Relaxed crystal structures

Li2ReO3 (R-3c), relaxed in r2SCAN+rVV10:
{"group": "R-3c", "cell": {"a": 4.942, "c": 14.788}, "sites": [["Li", "12c", 0, 0, 0.1757], ["Re", "6b", 0, 0, 0], ["O", "18e", 0.3501, 0, 0.25]]}

Re(PO4)F (P-1), relaxed in r2SCAN+rVV10:
{"group": "P-1", "cell": {"a": 5.17, "b": 5.239, "c": 7.304, "alpha": 110.34, "beta": 106.33, "gamma": 94.98}, "sites": [["Re", "1a", 0, 0, 0], ["Re", "1h", 0.5, 0.5, 0.5], ["P", "2i", 0.0662, 0.3718, 0.7348], ["O", "2i", 0.1533, 0.1703, 0.8386], ["O", "2i", 0.1627, 0.6733, 0.8952], ["O", "2i", 0.2003, 0.3337, 0.5677], ["O", "2i", 0.2492, 0.6982, 0.3651], ["F", "2i", 0.363, 0.1681, 0.2305]]}

Cr2ReO6 (P42/mnm), relaxed in r2SCAN+rVV10:
{"group": "P4_2/mnm", "cell": {"a": 4.503, "c": 9.001}, "sites": [["Re", "2a", 0, 0, 0], ["Cr", "4e", 0, 0, 0.3339], ["O", "4f", 0.2981, 0.2981, 0], ["O", "8j", 0.3064, 0.3064, 0.3356]]}

Fe2ReO6 (P42/mnm), relaxed in r2SCAN+rVV10:
{"group": "P4_2/mnm", "cell": {"a": 4.559, "c": 9.018}, "sites": [["Re", "2a", 0, 0, 0], ["Fe", "4e", 0, 0, 0.3296], ["O", "4f", 0.2884, 0.2884, 0], ["O", "8j", 0.3017, 0.3017, 0.3395]]}

FeCrReO6 (P-421m), relaxed in r2SCAN+rVV10:
{"group": "P-42_1m", "cell": {"a": 4.53, "c": 8.987}, "sites": [["Re", "2c", 0, 0.5, 0.7484], ["Fe", "2c", 0, 0.5, 0.0815], ["Cr", "2c", 0, 0.5, 0.4155], ["O", "4e", 0.2937, 0.7937, 0.7458], ["O", "4e", 0.3019, 0.8019, 0.0911], ["O", "4e", 0.3054, 0.8054, 0.4157]]}

FeGaReO6 (P-421m), relaxed in r2SCAN+rVV10:
{"group": "P-42_1m", "cell": {"a": 4.525, "c": 9.037}, "sites": [["Re", "2c", 0, 0.5, 0.7477], ["Fe", "2c", 0, 0.5, 0.0782], ["Ga", "2c", 0, 0.5, 0.4156], ["O", "4e", 0.292, 0.792, 0.7485], ["O", "4e", 0.3019, 0.8019, 0.0905], ["O", "4e", 0.3042, 0.8042, 0.4138]]}

GaCrReO6 (P42nm), relaxed in r2SCAN+rVV10:
{"group": "P4_2nm", "cell": {"a": 4.508, "c": 8.994}, "sites": [["Re", "2a", 0, 0, 0], ["Cr", "2a", 0, 0, 0.3346], ["Ga", "2a", 0, 0, 0.6662], ["O", "4c", 0.2968, 0.2968, -0.0001], ["O", "4c", 0.3054, 0.3054, 0.3371], ["O", "4c", 0.3065, 0.3065, 0.6645]]}

ZnCrReO6 (P42nm), relaxed in r2SCAN+rVV10:
{"group": "P4_2nm", "cell": {"a": 4.588, "c": 8.883}, "sites": [["Re", "2a", 0, 0, 0], ["Cr", "2a", 0, 0, 0.338], ["Zn", "2a", 0, 0, 0.664], ["O", "4c", 0.2902, 0.2902, -0.0062], ["O", "4c", 0.2956, 0.2956, 0.3549], ["O", "4c", 0.313, 0.313, 0.6642]]}

FeRhReO6 (P-421m), relaxed in r2SCAN+rVV10:
{"group": "P-42_1m", "cell": {"a": 4.551, "c": 9.103}, "sites": [["Re", "2c", 0, 0.5, 0.752], ["Fe", "2c", 0, 0.5, 0.0795], ["Rh", "2c", 0, 0.5, 0.4146], ["O", "4e", 0.2933, 0.7933, 0.7519], ["O", "4e", 0.302, 0.802, 0.0901], ["O", "4e", 0.3086, 0.8086, 0.4111]]}

FeVReO6 (P-421m), relaxed in r2SCAN+rVV10:
{"group": "P-42_1m", "cell": {"a": 4.541, "c": 8.995}, "sites": [["Re", "2c", 0, 0.5, 0.7533], ["Fe", "2c", 0, 0.5, 0.0857], ["V", "2c", 0, 0.5, 0.4172], ["O", "4e", 0.2935, 0.7935, 0.7412], ["O", "4e", 0.301, 0.801, 0.0899], ["O", "4e", 0.3007, 0.8007, 0.4145]]}
